Relaxed surfaces of TiO3F2H4 (P-1)

Miller indices refer to the conventional cell with roughly a = 5.4 Å, b = 3.8 Å, c = 20.1 Å, alpha = 87.4°, beta = 85.3°, gamma = 110.7°. A slab's termination, or an adsorbate's site, needn't be the most stable one. Unless it was free, the lattice is the bulk crystal's, which may come from another functional.

A (001) slab (8 F, 16 H, 12 O and 4 Ti atoms), relaxed in r2SCAN+rVV10 with the first 20 atoms held:
40
Lattice="3.777 0 0 1.8073 5.0484 0 0 0 32.7804" pbc="T T F"
O 1.835 3.975 11.992
Ti 3.747 0.802 12.607
O 1.863 1.115 12.873
O 3.744 2.598 13.458
Ti 1.864 2.862 13.764
F 1.809 4.745 14.291
F 1.846 2.358 15.436
O 3.931 4.3 16.807
H 2.524 0.209 17.091
H 4.657 3.73 17.239
H 3.103 4.073 17.345
O 3.307 1.273 17.489
H 2.755 2.082 17.623
F 2.023 3.393 18.105
H 3.782 1.161 18.338
H 1.415 2.439 19.408
O 0.985 1.638 19.783
H 1.663 0.939 19.905
F 4.208 4.496 20.356
H 4.037 1.815 21.019
F 3.723 2.654 7.331
F 3.787 0.302 8.493
Ti 3.722 2.191 9.012
O 1.839 2.453 9.321
O 3.722 3.938 9.904
Ti 1.837 4.249 10.179
O 3.747 1.074 10.792
H 3.715 4.469 21.222
F 3.538 1.786 21.881
H 0.511 0.297 22.342
O 2.994 4.646 22.463
H 2.559 3.843 22.824
H 2.15 0.043 23.952
F 1.947 2.881 24.137
H 4.991 4.169 24.633
O 4.434 4.969 24.797
H 0.854 2.189 24.898
H 3.074 2.53 24.968
H 3.422 1.019 25.181
O 3.8 1.976 25.425

A (102) slab (24 F, 48 H, 36 O and 12 Ti atoms), relaxed in r2SCAN+rVV10 with the first 44 atoms held:
120
Lattice="3.777 0 0 1.4546 21.3766 0 0 0 28.2513" pbc="T T F"
O 0.823 9.049 11.453
H 2.402 14.477 11.714
H 2.83 6.899 11.944
H 3.922 9.45 12.038
O 4.409 12.328 12.205
H 1.803 7.932 12.486
O 3.749 0.99 12.557
F 3.738 4.795 12.601
O 2.278 7.112 12.736
Ti 3.72 3.064 12.835
H 1.062 13.001 12.778
F 1.456 18.614 12.754
H 3.684 11.277 12.879
F 1.67 14.582 13.106
H 4.304 15.51 13.054
Ti 1.425 20.605 13.062
O 1.84 2.895 13.202
F 3.183 10.479 13.208
H 2.75 15.557 13.41
O 3.578 16.14 13.393
O 3.318 20.492 13.457
H 3.06 7.192 13.869
H 3.979 16.279 14.382
O 3.721 2.978 14.795
H 4.289 7.914 14.842
O 3.461 7.331 14.858
F 3.856 12.991 15.044
O 1.422 20.575 15.049
F 1.592 8.888 15.145
Ti 1.837 2.865 15.189
H 2.734 7.96 15.198
H 3.355 12.194 15.373
Ti 3.319 20.406 15.416
F 1.806 4.856 15.497
H 2.199 10.469 15.474
O 4.761 16.358 15.515
O 1.835 1.103 15.694
F 3.301 18.675 15.651
H 1.459 15.538 15.765
O 2.63 11.143 16.047
H 3.117 14.02 16.214
H 4.209 16.571 16.308
H 0.86 8.993 16.538
O 2.439 14.421 16.798
H 3.241 6.85 6.471
F 1.858 1.718 6.869
O 2.664 7.357 7.05
F 3.338 17.413 7.149
H 3.251 8.025 7.484
F 4.373 13.332 7.823
O 3.316 20.253 7.783
H 3.809 11.852 7.927
O 3.301 11.009 8.055
H 3.291 14.167 8.121
Ti 1.857 0.612 8.234
H 1.976 6.646 8.183
H 3.919 9.891 8.238
H 1.654 14.119 8.2
F 4.284 8.905 8.413
Ti 3.318 18.58 8.444
O 2.477 14.678 8.509
O 3.746 0.762 8.644
H 2.737 11.125 8.836
O 1.432 18.445 8.882
O 1.737 6.139 9.049
H 0.905 6.487 9.513
H 2.587 14.542 9.521
H 2.519 6.398 9.681
O 1.857 0.897 10.196
F 3.583 6.878 10.419
O 3.32 18.459 10.439
F 2.033 10.873 10.468
Ti 3.747 0.78 10.601
H 1.514 10.064 10.799
Ti 1.431 18.302 10.813
F 3.733 2.786 10.9
H 4.152 8.407 10.854
O 2.971 14.282 10.932
F 1.431 16.568 11.05
O 1.422 20.39 11.104
H 3.5 13.507 11.189
H 1.318 11.95 11.621
H 1.944 11.52 16.63
O 1.84 3.081 17.148
H 3.538 9.963 17.062
F 1.831 6.902 17.201
O 4.068 9.189 17.319
Ti 1.831 5.169 17.438
H 2.886 15.063 17.397
F 3.306 20.685 17.351
H 1.748 13.406 17.452
Ti 1.838 1.314 17.65
O 3.719 5.011 17.813
F 1.229 12.597 17.784
F 3.456 16.593 17.833
O 3.728 1.197 18.056
H 4.52 17.073 18.57
H 0.675 8.929 18.731
H 2.357 16.984 18.739
O 1.525 17.332 19.202
O 1.83 5.026 19.37
H 4.301 12.345 19.415
O 1.838 1.332 19.607
O 0.784 8.792 19.743
Ti 3.721 4.89 19.807
F 2.755 14.565 19.838
Ti 3.727 1.481 20.017
H 3.12 13.579 20.013
H 3.748 9.303 20.13
H 1.607 9.351 20.052
H 1.286 16.824 20.068
O 3.738 12.461 20.196
H 3.23 11.619 20.325
F 2.666 10.138 20.428
O 3.723 3.217 20.469
H 3.788 15.445 20.767
F 3.701 6.057 21.103
O 4.375 16.113 21.201
F 3.727 0.375 21.382
H 3.798 16.62 21.78

A (001) slab (8 F, 16 H, 12 O and 4 Ti atoms), relaxed in r2SCAN+rVV10 with the first 18 atoms held:
40
Lattice="3.777 0 0 1.8073 5.0484 0 0 0 33.7005" pbc="T T F"
H 2.481 0.975 11.887
H 0.927 1.319 11.992
H 3.06 4.839 12.14
O 1.653 0.748 12.424
F 3.738 2.691 13.795
F 3.775 0.303 14.94
Ti 3.72 2.187 15.467
O 1.84 2.45 15.773
O 3.721 3.934 16.358
Ti 1.837 4.246 16.624
O 3.749 1.074 17.239
O 1.835 3.975 18.437
Ti 3.747 0.802 19.052
O 1.863 1.115 19.318
O 3.744 2.598 19.903
Ti 1.864 2.862 20.209
F 1.809 4.745 20.736
F 1.846 2.358 21.881
F 2.452 1.986 8.017
H 1.787 0.72 8.102
F 3.115 4.938 8.292
H 1.82 2.586 8.549
H 4.148 3.864 8.896
O 4.747 3.257 9.395
H 4.182 2.583 9.832
H 1.851 3.904 10.85
F 3.56 1.643 11.116
H 2.838 2.979 11.601
O 2.282 3.785 11.722
O 3.923 4.265 23.262
H 2.536 0.185 23.549
H 4.642 3.686 23.685
H 3.096 4.038 23.793
O 3.303 1.224 23.928
H 2.748 2.026 24.085
F 2.012 3.351 24.585
H 3.797 1.095 24.771
H 1.391 2.251 25.812
O 0.913 1.494 26.204
H 1.597 0.92 26.561

A (001) slab (16 F, 32 H, 24 O and 8 Ti atoms), relaxed in r2SCAN+rVV10 with the first 45 atoms held:
80
Lattice="3.777 0 0 1.8073 5.0484 0 0 0 52.232" pbc="T T F"
F 1.846 2.358 15.436
O 3.931 4.3 16.807
H 2.524 0.209 17.091
H 4.657 3.73 17.239
H 3.103 4.073 17.345
O 3.307 1.273 17.489
H 2.755 2.082 17.623
F 2.023 3.393 18.105
H 3.782 1.161 18.338
H 1.415 2.439 19.408
O 0.985 1.638 19.783
H 1.663 0.939 19.905
F 4.208 4.496 20.356
H 4.037 1.815 21.019
H 3.707 4.465 21.219
F 3.536 1.784 21.881
H 0.497 0.292 22.332
O 2.983 4.642 22.455
H 2.552 3.841 22.83
H 2.155 0.071 23.9
F 1.945 2.887 24.132
H 4.99 4.197 24.614
O 4.438 5.007 24.749
H 0.864 2.207 24.893
H 3.087 2.55 24.998
H 3.413 1.022 25.147
O 3.814 1.98 25.43
F 2.121 3.922 26.802
F 2.158 1.535 27.947
Ti 2.103 3.418 28.474
O 4 3.682 28.78
O 0.297 0.117 29.364
Ti 2.19 0.429 29.631
O 2.132 2.305 30.245
O 2.188 0.158 31.444
Ti 2.13 2.034 32.058
O 4.023 2.346 32.325
O 2.127 3.829 32.91
Ti 4.024 4.093 33.215
F 2.162 0.928 33.742
F 4.006 3.589 34.888
O 0.507 0.483 36.259
H 0.907 1.441 36.543
H 3.04 4.961 36.691
H 3.456 0.256 36.796
F 3.723 2.652 7.323
F 3.788 0.302 8.488
Ti 3.722 2.191 9.004
O 1.839 2.453 9.315
O 3.722 3.938 9.898
Ti 1.837 4.248 10.174
O 3.746 1.074 10.786
O 1.836 3.975 11.987
Ti 3.747 0.804 12.6
O 1.862 1.115 12.869
O 3.744 2.599 13.454
Ti 1.863 2.862 13.762
F 1.807 4.747 14.286
O 1.688 2.503 36.942
H 4.914 3.313 37.075
F 4.183 4.625 37.555
H 2.16 2.39 37.792
H 3.574 3.674 38.864
O 3.142 2.876 39.242
H 3.819 2.178 39.367
F 0.783 0.688 39.829
H 2.413 3.057 40.478
H 0.282 0.66 40.691
F 1.912 3.029 41.338
H 2.652 1.534 41.801
O 3.328 0.834 41.926
H 2.891 0.029 42.281
H 0.51 1.268 43.42
F 4.09 4.107 43.596
H 1.547 0.344 44.095
O 0.988 1.141 44.264
H 2.998 3.41 44.352
H 1.442 3.753 44.426
H 1.785 2.24 44.64
O 2.168 3.197 44.88
